Relaxed structures from a DFT study of Mo substituting for Al at the Σ3 (112)[1-10] symmetric tilt grain boundary in CsCl-type RhAl

They can include metastable forms and reference structures, such as a clean host or a free molecule. Learned potentials proposed many of the starting structures, and made any amorphous part.

A periodic cell (Al95MoRh96, net moment 2.1 μB), relaxed in r2SCAN with the first 24 atoms held:
192
Lattice="8.4246 5.159 0 -8.4246 5.159 0 0 0 29.5467" pbc="T T T"
Rh -2.107 2.631 0
Rh 2.106 2.631 0
Al -6.319 5.204 0
Al -2.106 5.204 0
Al 2.106 5.204 0
Al 6.318 5.204 0
Rh -2.106 7.79 0
Rh 2.106 7.79 0
Al 0 1.769 1.339
Al -4.212 6.928 1.339
Al 0 6.928 1.339
Al 4.212 6.928 1.339
Rh -4.213 4.329 1.374
Rh 0 4.329 1.374
Rh 4.213 4.329 1.374
Rh 0 9.488 1.374
Al 0 1.769 28.207
Rh -4.213 4.329 28.173
Rh 0 4.329 28.173
Rh 4.213 4.329 28.173
Al -4.212 6.928 28.207
Al 0 6.928 28.207
Al 4.212 6.928 28.207
Rh 0 9.488 28.173
Al -2.105 3.468 2.48
Al 2.107 3.467 2.479
Rh -6.317 6.061 2.509
Rh -2.106 6.061 2.508
Rh 2.107 6.061 2.508
Rh 6.319 6.061 2.508
Al -2.105 8.626 2.48
Al 2.107 8.626 2.48
Al 0.002 0.03 3.724
Al -4.21 5.19 3.725
Al 0.002 5.189 3.724
Al 4.214 5.189 3.724
Rh -4.211 2.604 3.773
Rh 0.002 2.604 3.773
Rh 4.214 2.604 3.773
Rh 0.002 7.763 3.773
Al -2.103 1.745 4.941
Al 2.109 1.745 4.942
Al -2.103 6.904 4.942
Al 2.109 6.904 4.941
Rh -6.315 4.331 4.95
Rh -2.104 4.33 4.951
Rh 2.109 4.329 4.951
Rh 6.321 4.329 4.951
Rh 0.005 0.884 6.172
Al -4.208 3.473 6.17
Al 0.004 3.471 6.17
Al 4.216 3.471 6.169
Rh -4.208 6.046 6.176
Rh 0.003 6.044 6.172
Rh 4.216 6.043 6.171
Al 0.004 8.63 6.169
Rh -2.102 2.612 7.377
Rh 2.112 2.609 7.381
Al -6.313 5.189 7.384
Al -2.101 5.189 7.384
Al 2.111 5.189 7.38
Al 6.324 5.19 7.38
Rh -2.101 7.769 7.381
Rh 2.111 7.771 7.377
Al 0.008 1.749 8.592
Rh -4.206 4.337 8.592
Rh 0.005 4.333 8.59
Rh 4.218 4.331 8.589
Al -4.206 6.911 8.606
Al 0.004 6.907 8.592
Al 4.218 6.909 8.591
Rh 0.007 9.492 8.59
Al -2.099 3.472 9.82
Al 2.115 3.471 9.822
Rh -6.309 6.048 9.817
Rh -2.103 6.049 9.817
Rh 2.11 6.052 9.799
Rh 6.329 6.052 9.798
Al -2.101 8.63 9.822
Al 2.114 8.63 9.819
Al 0.025 0.034 11.031
Rh -4.204 2.625 10.986
Rh 0.006 2.611 10.991
Rh 4.22 2.63 11.025
Al -4.204 5.195 11.047
Al -0.01 5.193 11.031
Al 4.22 5.187 11.023
Rh 0.01 7.771 10.99
Rh 2.083 4.329 12.23
Rh 6.358 4.329 12.231
Al -2.086 1.748 12.274
Al 2.129 1.757 12.306
Rh -6.311 4.304 12.258
Rh -2.097 4.303 12.258
Al -2.112 6.915 12.304
Al 2.103 6.908 12.273
Rh 4.221 6.076 13.34
Rh 0.013 0.871 13.391
Al -0.003 3.432 13.437
Al -4.204 3.459 13.435
Rh -4.202 6.024 13.411
Rh 0.005 6.031 13.39
Al 0.019 8.592 13.437
Mo 4.22 3.528 13.616
Rh -2.1 2.539 14.771
Rh 2.023 2.505 14.815
Al -6.312 5.114 14.78
Al -2.093 5.114 14.78
Al 2.093 5.112 14.772
Al 6.35 5.111 14.771
Rh -2.006 7.665 14.813
Rh 2.118 7.698 14.77
Al -4.204 3.337 16.111
Al -0.009 3.358 16.127
Rh 4.221 5.906 16.118
Al 0.025 8.517 16.127
Rh -0.007 0.791 16.154
Al 4.22 3.321 16.189
Rh -4.205 5.948 16.16
Rh 0.024 5.95 16.154
Al -2.107 1.658 17.249
Al 2.123 6.817 17.249
Al 2.104 1.658 17.264
Rh -6.308 4.225 17.292
Rh -2.101 4.226 17.292
Rh 2.106 4.227 17.308
Rh 6.333 4.227 17.307
Al -2.089 6.816 17.263
Al -4.205 5.103 18.505
Al 0.006 5.107 18.509
Al 4.219 5.103 18.502
Rh 4.219 7.679 18.536
Al 0.008 10.266 18.509
Rh 0.003 2.531 18.558
Rh -4.205 7.685 18.569
Rh 0.011 7.69 18.558
Al -2.1 3.4 19.721
Al 2.109 3.401 19.727
Rh -6.312 5.975 19.736
Rh -2.1 5.975 19.736
Rh 2.115 5.979 19.735
Rh 6.322 5.978 19.735
Al -2.097 8.56 19.727
Al 2.113 8.559 19.721
Rh -4.207 4.265 20.948
Al 0.004 1.684 20.954
Rh 0.005 4.271 20.956
Rh 4.217 4.269 20.956
Al -4.207 6.84 20.96
Al 0.006 6.843 20.954
Al 4.218 6.841 20.95
Rh 0.005 9.43 20.955
Rh -2.103 2.556 22.164
Rh 2.11 2.555 22.166
Al -6.315 5.134 22.164
Al -2.101 5.134 22.164
Al 2.111 5.136 22.163
Al 6.322 5.135 22.163
Rh -2.102 7.714 22.166
Rh 2.111 7.715 22.164
Rh 0.003 0.84 23.374
Al -4.209 3.425 23.374
Al 0.003 3.427 23.375
Al 4.216 3.427 23.376
Rh -4.209 5.997 23.373
Rh 0.004 6 23.375
Rh 4.216 5.999 23.374
Al 0.004 8.586 23.375
Al -2.104 1.711 24.604
Al 2.108 1.71 24.605
Rh -6.316 4.294 24.595
Rh -2.104 4.294 24.594
Rh 2.109 4.294 24.595
Rh 6.321 4.295 24.595
Al -2.103 6.869 24.605
Al 2.109 6.87 24.604
Al 0.002 0.007 25.821
Rh -4.211 2.58 25.773
Rh 0.001 2.58 25.773
Al -4.21 5.165 25.821
Al 0.002 5.166 25.821
Al 4.214 5.166 25.821
Rh -4.211 7.738 25.773
Rh 0.002 7.739 25.773
Rh -6.317 6.047 27.037
Rh -2.105 6.047 27.037
Rh 2.107 6.048 27.037
Rh 6.319 6.048 27.037
Al -2.105 3.454 27.067
Al 2.107 3.454 27.067
Al -2.105 8.613 27.067
Al 2.107 8.613 27.067

A slab (Al95MoRh96), relaxed in r2SCAN with the first 24 atoms held:
192
Lattice="8.4246 5.159 0 -8.4246 5.159 0 0 0 41.01" pbc="T T F"
Rh -4.213 4.344 18.525
Rh 0 4.344 18.525
Rh 4.213 4.344 18.525
Rh 0 9.503 18.525
Al 0 1.785 18.557
Al -4.212 6.944 18.557
Al 0 6.944 18.557
Al 4.212 6.944 18.557
Rh -2.107 2.648 19.896
Rh 2.106 2.648 19.896
Al -6.319 5.22 19.896
Al -2.106 5.22 19.896
Al 2.106 5.22 19.896
Al 6.318 5.22 19.896
Rh -2.106 7.807 19.896
Rh 2.106 7.807 19.896
Al 0 1.784 21.236
Al -4.212 6.943 21.236
Al 0 6.943 21.236
Al 4.212 6.943 21.236
Rh -4.213 4.344 21.27
Rh 0 4.344 21.27
Rh 4.213 4.344 21.27
Rh 0 9.503 21.27
Al -4.214 3.423 6.513
Al -0.002 3.423 6.513
Al 4.211 3.423 6.513
Al -0.002 8.582 6.513
Rh -0.001 0.833 6.588
Rh -4.214 5.992 6.588
Rh -0.001 5.992 6.588
Rh 4.211 5.992 6.588
Al -2.108 1.675 7.527
Al 2.104 1.675 7.527
Al -2.108 6.834 7.527
Al 2.104 6.834 7.527
Rh -6.32 4.231 7.652
Rh -2.108 4.231 7.652
Rh 2.104 4.231 7.652
Rh 6.317 4.231 7.652
Rh -0.004 2.569 8.916
Al -4.216 5.154 8.858
Al -0.004 5.154 8.858
Al 4.209 5.154 8.858
Rh -4.216 7.728 8.916
Rh -0.004 7.728 8.916
Rh 4.209 7.728 8.916
Al -0.004 10.313 8.858
Al -2.11 3.441 10.039
Al 2.102 3.441 10.039
Al -2.11 8.6 10.039
Al 2.102 8.6 10.039
Rh -6.322 6.024 10.101
Rh -2.11 6.024 10.101
Rh 2.103 6.024 10.101
Rh 6.315 6.024 10.101
Al -0.003 1.722 11.295
Rh -4.216 4.302 11.305
Rh -0.003 4.301 11.305
Rh 4.209 4.302 11.305
Al -4.216 6.881 11.295
Al -0.003 6.881 11.295
Al 4.209 6.881 11.295
Rh -0.003 9.46 11.305
Rh -2.109 2.6 12.522
Rh 2.103 2.6 12.522
Al -6.321 5.172 12.501
Al -2.109 5.172 12.501
Al 2.103 5.172 12.501
Al 6.316 5.172 12.501
Rh -2.11 7.759 12.522
Rh 2.103 7.759 12.522
Rh -0.002 0.874 13.722
Al -4.215 3.462 13.721
Al -0.002 3.462 13.721
Al 4.21 3.462 13.721
Rh -4.215 6.033 13.722
Rh -0.002 6.033 13.722
Rh 4.21 6.033 13.722
Al -0.002 8.62 13.721
Al -2.108 1.743 14.948
Al 2.104 1.743 14.948
Rh -6.32 4.329 14.945
Rh -2.108 4.329 14.946
Rh 2.104 4.33 14.946
Rh 6.317 4.33 14.946
Al -2.108 6.902 14.948
Al 2.104 6.902 14.948
Rh -4.213 2.607 16.123
Rh -0.001 2.607 16.123
Rh 4.211 2.607 16.123
Rh -0.001 7.766 16.123
Al -0.001 0.034 16.169
Al -4.214 5.192 16.169
Al -0.001 5.192 16.169
Al 4.211 5.192 16.169
Al -2.107 3.476 17.413
Al 2.106 3.476 17.414
Rh -6.319 6.069 17.387
Rh -2.107 6.069 17.387
Rh 2.105 6.069 17.387
Rh 6.318 6.069 17.388
Al -2.107 8.635 17.414
Al 2.105 8.635 17.413
Al -2.107 3.474 22.377
Al 2.105 3.474 22.377
Rh -6.319 6.067 22.406
Rh -2.107 6.067 22.407
Rh 2.105 6.066 22.407
Rh 6.317 6.067 22.407
Al -2.107 8.632 22.377
Al 2.105 8.632 22.377
Al -0.002 0.03 23.625
Al -4.215 5.19 23.625
Al -0.002 5.189 23.625
Al 4.21 5.189 23.625
Rh -4.214 2.604 23.671
Rh -0.002 2.604 23.671
Rh 4.21 2.604 23.672
Rh -0.002 7.763 23.672
Al -2.11 1.737 24.84
Al 2.103 1.737 24.841
Al -2.11 6.896 24.84
Al 2.104 6.896 24.841
Rh -6.321 4.321 24.851
Rh -2.109 4.321 24.85
Rh 2.103 4.321 24.852
Rh 6.316 4.321 24.852
Rh -0.004 0.874 26.072
Al -4.216 3.458 26.074
Al -0.004 3.458 26.073
Al 4.208 3.458 26.074
Rh -4.216 6.032 26.074
Rh -0.004 6.033 26.072
Rh 4.208 6.032 26.073
Al -0.003 8.617 26.073
Rh -2.112 2.587 27.28
Rh 2.101 2.587 27.282
Al -6.324 5.166 27.279
Al -2.112 5.166 27.279
Al 2.102 5.167 27.281
Al 6.313 5.168 27.281
Rh -2.111 7.746 27.281
Rh 2.102 7.746 27.28
Al -0.006 1.723 28.508
Rh -4.219 4.307 28.492
Rh -0.007 4.31 28.488
Rh 4.206 4.306 28.493
Al -4.218 6.885 28.512
Al -0.006 6.882 28.508
Al 4.206 6.881 28.515
Rh -0.005 9.468 28.488
Al -2.115 3.426 29.711
Al 2.101 3.43 29.715
Rh -6.317 6.01 29.701
Rh -2.121 6.01 29.7
Rh 2.096 6.008 29.702
Rh 6.315 6.007 29.703
Al -2.114 8.589 29.715
Al 2.102 8.585 29.711
Rh -0.01 2.575 30.904
Rh -0.005 7.734 30.903
Rh 4.204 7.733 30.921
Rh 4.204 2.591 30.954
Al 4.205 5.147 30.97
Al -8.413 5.156 30.962
Al -4.22 5.154 30.976
Al -0.027 5.155 30.962
Al -2.106 1.692 32.144
Al 2.104 1.686 32.142
Rh -6.318 4.269 32.091
Rh -2.122 4.267 32.09
Rh 2.06 4.273 32.095
Rh 6.348 4.271 32.094
Al -2.118 6.845 32.14
Al 2.089 6.852 32.144
Rh 0.012 0.785 33.355
Rh -4.218 5.911 33.395
Rh -0.029 5.944 33.355
Rh 4.202 5.926 33.351
Al -4.221 3.387 33.518
Al -0.027 3.388 33.487
Al 0.011 8.547 33.485
Mo 4.203 3.42 33.587
Rh -2.112 2.514 34.411
Rh 2.107 2.529 34.428
Rh -2.123 7.687 34.428
Rh 2.094 7.675 34.411
Al -6.339 5.093 34.501
Al -2.099 5.091 34.501
Al 2.067 5.126 34.543
Al 6.338 5.126 34.54

A slab (Al95MoRh96), relaxed in r2SCAN with the first 24 atoms held:
192
Lattice="8.4246 5.159 0 -8.4246 5.159 0 0 0 41.01" pbc="T T F"
Rh -4.213 4.344 18.525
Rh 0 4.344 18.525
Rh 4.213 4.344 18.525
Rh 0 9.503 18.525
Al 0 1.785 18.557
Al -4.212 6.944 18.557
Al 0 6.944 18.557
Al 4.212 6.944 18.557
Rh -2.107 2.648 19.896
Rh 2.106 2.648 19.896
Al -6.319 5.22 19.896
Al -2.106 5.22 19.896
Al 2.106 5.22 19.896
Al 6.318 5.22 19.896
Rh -2.106 7.807 19.896
Rh 2.106 7.807 19.896
Al 0 1.784 21.236
Al -4.212 6.943 21.236
Al 0 6.943 21.236
Al 4.212 6.943 21.236
Rh -4.213 4.344 21.27
Rh 0 4.344 21.27
Rh 4.213 4.344 21.27
Rh 0 9.503 21.27
Al -4.217 3.421 6.513
Al -0.005 3.421 6.513
Al 4.207 3.421 6.513
Al -0.005 8.58 6.513
Rh -0.005 0.831 6.588
Rh -4.217 5.99 6.589
Rh -0.005 5.99 6.588
Rh 4.207 5.99 6.589
Al -2.112 1.673 7.527
Al 2.101 1.673 7.527
Al -2.112 6.832 7.527
Al 2.101 6.832 7.527
Rh -6.323 4.229 7.652
Rh -2.111 4.229 7.652
Rh 2.101 4.229 7.652
Rh 6.314 4.229 7.652
Rh -0.007 2.567 8.915
Al -4.219 5.151 8.859
Al -0.006 5.151 8.859
Al 4.206 5.151 8.859
Rh -4.219 7.726 8.915
Rh -0.007 7.726 8.915
Rh 4.206 7.726 8.915
Al -0.006 10.31 8.859
Al -2.113 3.438 10.039
Al 2.1 3.438 10.039
Al -2.112 8.597 10.039
Al 2.1 8.597 10.039
Rh -6.325 6.021 10.101
Rh -2.112 6.021 10.101
Rh 2.1 6.021 10.101
Rh 6.312 6.021 10.101
Al -0.005 1.72 11.295
Rh -4.218 4.299 11.305
Rh -0.006 4.299 11.305
Rh 4.207 4.299 11.305
Al -4.218 6.879 11.295
Al -0.005 6.879 11.295
Al 4.207 6.879 11.295
Rh -0.006 9.458 11.305
Rh -2.111 2.598 12.522
Rh 2.101 2.598 12.522
Al -6.323 5.17 12.501
Al -2.111 5.17 12.501
Al 2.101 5.17 12.501
Al 6.314 5.17 12.501
Rh -2.111 7.757 12.522
Rh 2.101 7.757 12.522
Rh -0.004 0.873 13.722
Al -4.216 3.459 13.721
Al -0.004 3.459 13.721
Al 4.208 3.459 13.721
Rh -4.216 6.031 13.722
Rh -0.004 6.031 13.722
Rh 4.208 6.031 13.722
Al -0.004 8.618 13.721
Al -2.109 1.741 14.948
Al 2.103 1.741 14.948
Rh -6.321 4.328 14.946
Rh -2.109 4.328 14.946
Rh 2.103 4.327 14.946
Rh 6.315 4.328 14.946
Al -2.109 6.9 14.948
Al 2.103 6.9 14.948
Rh -4.214 2.605 16.124
Rh -0.002 2.605 16.124
Rh 4.21 2.605 16.124
Rh -0.002 7.764 16.124
Al -0.002 0.032 16.169
Al -4.214 5.191 16.169
Al -0.002 5.191 16.169
Al 4.21 5.191 16.169
Al -2.107 3.475 17.413
Al 2.105 3.475 17.414
Rh -6.32 6.068 17.388
Rh -2.107 6.068 17.387
Rh 2.105 6.068 17.388
Rh 6.317 6.068 17.388
Al -2.107 8.634 17.413
Al 2.105 8.634 17.413
Al -2.107 3.475 22.377
Al 2.106 3.475 22.377
Rh -6.32 6.068 22.406
Rh -2.107 6.068 22.405
Rh 2.105 6.068 22.406
Rh 6.317 6.068 22.406
Al -2.107 8.634 22.377
Al 2.105 8.634 22.377
Al -0.002 0.033 23.625
Al -4.215 5.192 23.625
Al -0.002 5.192 23.625
Al 4.21 5.192 23.625
Rh -4.214 2.607 23.671
Rh -0.002 2.607 23.67
Rh 4.211 2.607 23.672
Rh -0.002 7.766 23.672
Al -2.109 1.742 24.84
Al 2.103 1.741 24.84
Al -2.11 6.901 24.839
Al 2.103 6.9 24.84
Rh -6.322 4.325 24.853
Rh -2.11 4.326 24.851
Rh 2.103 4.325 24.852
Rh 6.315 4.325 24.853
Rh -0.005 0.878 26.073
Al -4.217 3.462 26.073
Al -0.003 3.461 26.072
Al 4.208 3.463 26.075
Rh -4.217 6.038 26.073
Rh -0.005 6.038 26.072
Rh 4.208 6.037 26.073
Al -0.004 8.622 26.076
Rh -2.112 2.594 27.28
Rh 2.102 2.591 27.283
Al -6.324 5.173 27.281
Al -2.112 5.172 27.276
Al 2.1 5.173 27.28
Al 6.313 5.173 27.282
Rh -2.112 7.752 27.282
Rh 2.1 7.75 27.283
Al -0.008 1.729 28.511
Rh -4.219 4.314 28.488
Rh -0.006 4.313 28.488
Rh 4.203 4.316 28.493
Al -4.217 6.888 28.514
Al -0.008 6.888 28.512
Al 4.207 6.888 28.511
Rh -0.003 9.475 28.494
Al -2.114 3.438 29.715
Al 2.091 3.44 29.712
Rh -6.324 6.02 29.708
Rh -2.113 6.011 29.706
Rh 2.097 6.02 29.707
Rh 6.311 6.017 29.707
Al -2.114 8.594 29.714
Al 2.106 8.6 29.712
Rh -0.012 2.578 30.914
Rh 4.212 2.584 30.925
Rh -0.018 7.741 30.924
Rh 4.207 7.737 30.914
Al -4.225 5.148 30.967
Al -0.002 5.147 30.966
Al 4.199 5.158 30.97
Al 8.421 5.157 30.971
Rh -6.334 4.27 32.103
Rh -2.115 4.271 32.118
Rh 2.104 4.27 32.102
Rh 6.307 4.288 32.112
Al -2.114 1.711 32.155
Al 2.092 1.702 32.151
Al 2.102 6.86 32.15
Mo -2.114 6.861 32.304
Rh -0.014 0.781 33.359
Rh -4.253 5.896 33.375
Rh 0.025 5.892 33.373
Rh 4.209 5.941 33.359
Al -4.229 3.364 33.518
Al -0.001 3.362 33.52
Al 4.192 3.394 33.526
Al 0.003 8.552 33.525
Rh -2.116 2.534 34.441
Rh 2.103 2.505 34.43
Rh 2.092 7.663 34.429
Al -6.383 5.091 34.529
Al 2.156 5.09 34.529
Al 6.308 5.172 34.508
Rh -2.116 7.666 34.508
Al -2.115 5.069 34.573

A slab (Al95MoRh96), relaxed in r2SCAN with the first 24 atoms held:
192
Lattice="8.4246 5.159 0 -8.4246 5.159 0 0 0 41.01" pbc="T T F"
Rh -4.213 4.344 18.525
Rh 0 4.344 18.525
Rh 4.213 4.344 18.525
Rh 0 9.503 18.525
Al 0 1.785 18.557
Al -4.212 6.944 18.557
Al 0 6.944 18.557
Al 4.212 6.944 18.557
Rh -2.107 2.648 19.896
Rh 2.106 2.648 19.896
Al -6.319 5.22 19.896
Al -2.106 5.22 19.896
Al 2.106 5.22 19.896
Al 6.318 5.22 19.896
Rh -2.106 7.807 19.896
Rh 2.106 7.807 19.896
Al 0 1.784 21.236
Al -4.212 6.943 21.236
Al 0 6.943 21.236
Al 4.212 6.943 21.236
Rh -4.213 4.344 21.27
Rh 0 4.344 21.27
Rh 4.213 4.344 21.27
Rh 0 9.503 21.27
Mo -4.223 3.332 6.434
Al -0.003 3.399 6.509
Al 4.204 3.389 6.46
Rh -4.224 5.935 6.549
Al -0.016 8.557 6.508
Rh 0.034 0.798 6.59
Rh -0.052 5.957 6.59
Rh 4.205 5.977 6.599
Al -2.077 1.644 7.49
Al 2.114 1.681 7.516
Al -2.133 6.839 7.514
Al 2.06 6.802 7.49
Rh -6.275 4.201 7.603
Rh -2.169 4.201 7.604
Rh 2.108 4.218 7.647
Rh 6.298 4.217 7.647
Rh -0.017 2.569 8.905
Al 4.204 5.122 8.882
Al -4.221 5.157 8.857
Al 0.011 5.152 8.863
Al 8.396 5.152 8.864
Rh -4.221 7.718 8.903
Rh -0.001 7.727 8.905
Rh 4.204 7.715 8.878
Al -2.113 3.44 10.039
Al 2.1 3.436 10.035
Al -2.116 8.596 10.036
Al 2.096 8.599 10.038
Rh -6.334 6.018 10.085
Rh -2.106 6.018 10.084
Rh 2.111 6.03 10.099
Rh 6.298 6.03 10.099
Al -0.009 1.72 11.293
Rh -4.219 4.293 11.294
Rh -0.003 4.299 11.296
Rh 4.205 4.298 11.316
Al -4.219 6.877 11.287
Al -0.005 6.88 11.293
Al 4.206 6.876 11.315
Rh -0.011 9.459 11.296
Rh -2.111 2.6 12.522
Rh 2.099 2.596 12.517
Al -6.325 5.172 12.495
Al -2.112 5.172 12.496
Al 2.1 5.171 12.501
Al 6.312 5.171 12.501
Rh -2.112 7.755 12.517
Rh 2.099 7.76 12.522
Rh -0.005 0.872 13.718
Al -4.217 3.462 13.722
Al -0.003 3.46 13.72
Al 4.208 3.458 13.725
Rh -4.217 6.031 13.716
Rh -0.005 6.031 13.717
Rh 4.207 6.034 13.729
Al -0.007 8.619 13.72
Al -2.109 1.743 14.949
Al 2.103 1.742 14.946
Rh -6.322 4.329 14.943
Rh -2.11 4.329 14.943
Rh 2.102 4.328 14.944
Rh 6.315 4.329 14.945
Al -2.11 6.901 14.946
Al 2.101 6.902 14.949
Rh -4.215 2.608 16.124
Rh -0.002 2.606 16.122
Rh 4.21 2.606 16.123
Rh -0.003 7.764 16.122
Al -0.002 0.032 16.169
Al -4.215 5.192 16.168
Al -0.003 5.191 16.169
Al 4.21 5.192 16.172
Al -2.107 3.476 17.413
Al 2.105 3.476 17.413
Rh -6.32 6.069 17.386
Rh -2.108 6.069 17.387
Rh 2.104 6.069 17.387
Rh 6.318 6.069 17.387
Al -2.107 8.635 17.413
Al 2.105 8.635 17.413
Al -2.107 3.476 22.377
Al 2.105 3.476 22.377
Rh -6.32 6.069 22.407
Rh -2.107 6.069 22.407
Rh 2.105 6.069 22.407
Rh 6.317 6.069 22.407
Al -2.107 8.635 22.377
Al 2.105 8.635 22.377
Al -0.002 0.034 23.625
Al -4.215 5.192 23.625
Al -0.002 5.192 23.625
Al 4.21 5.192 23.625
Rh -4.214 2.608 23.672
Rh -0.002 2.607 23.671
Rh 4.21 2.608 23.672
Rh -0.002 7.767 23.672
Al -2.109 1.742 24.841
Al 2.103 1.742 24.841
Al -2.109 6.901 24.841
Al 2.103 6.901 24.841
Rh -6.321 4.326 24.851
Rh -2.109 4.326 24.851
Rh 2.103 4.326 24.851
Rh 6.316 4.326 24.851
Rh -0.004 0.879 26.071
Al -4.216 3.464 26.075
Al -0.004 3.464 26.075
Al 4.208 3.464 26.075
Rh -4.216 6.038 26.071
Rh -0.004 6.038 26.071
Rh 4.208 6.038 26.071
Al -0.004 8.623 26.075
Rh -2.111 2.594 27.281
Rh 2.101 2.595 27.281
Al -6.324 5.175 27.282
Al -2.111 5.175 27.282
Al 2.101 5.175 27.282
Al 6.313 5.175 27.282
Rh -2.111 7.753 27.281
Rh 2.101 7.753 27.281
Al -0.006 1.73 28.51
Rh -4.218 4.317 28.49
Rh -0.006 4.317 28.49
Rh 4.206 4.317 28.49
Al -4.218 6.889 28.51
Al -0.006 6.889 28.51
Al 4.207 6.889 28.51
Rh -0.006 9.476 28.49
Al -2.113 3.439 29.715
Al 2.1 3.439 29.715
Rh -6.325 6.019 29.703
Rh -2.113 6.019 29.703
Rh 2.099 6.019 29.703
Rh 6.312 6.019 29.703
Al -2.112 8.598 29.715
Al 2.1 8.598 29.715
Rh -0.007 2.582 30.907
Rh 4.205 2.582 30.907
Rh -0.007 7.741 30.907
Rh 4.205 7.741 30.907
Al -4.219 5.159 30.973
Al -0.007 5.159 30.973
Al 4.205 5.159 30.973
Al 8.417 5.159 30.973
Rh -6.326 4.286 32.093
Rh -2.113 4.286 32.093
Rh 2.099 4.286 32.093
Rh 6.311 4.286 32.093
Al -2.113 1.712 32.151
Al 2.099 1.712 32.152
Al -2.113 6.871 32.151
Al 2.099 6.872 32.152
Rh -0.005 0.79 33.358
Rh -4.218 5.949 33.358
Rh -0.005 5.949 33.358
Rh 4.207 5.949 33.358
Al -4.218 3.393 33.482
Al -0.006 3.393 33.483
Al 4.206 3.393 33.482
Al -0.006 8.552 33.483
Rh -2.112 2.552 34.421
Rh 2.101 2.553 34.421
Rh -2.112 7.711 34.421
Rh 2.101 7.712 34.421
Al -6.324 5.142 34.495
Al -2.111 5.141 34.495
Al 2.101 5.142 34.495
Al 6.313 5.141 34.495
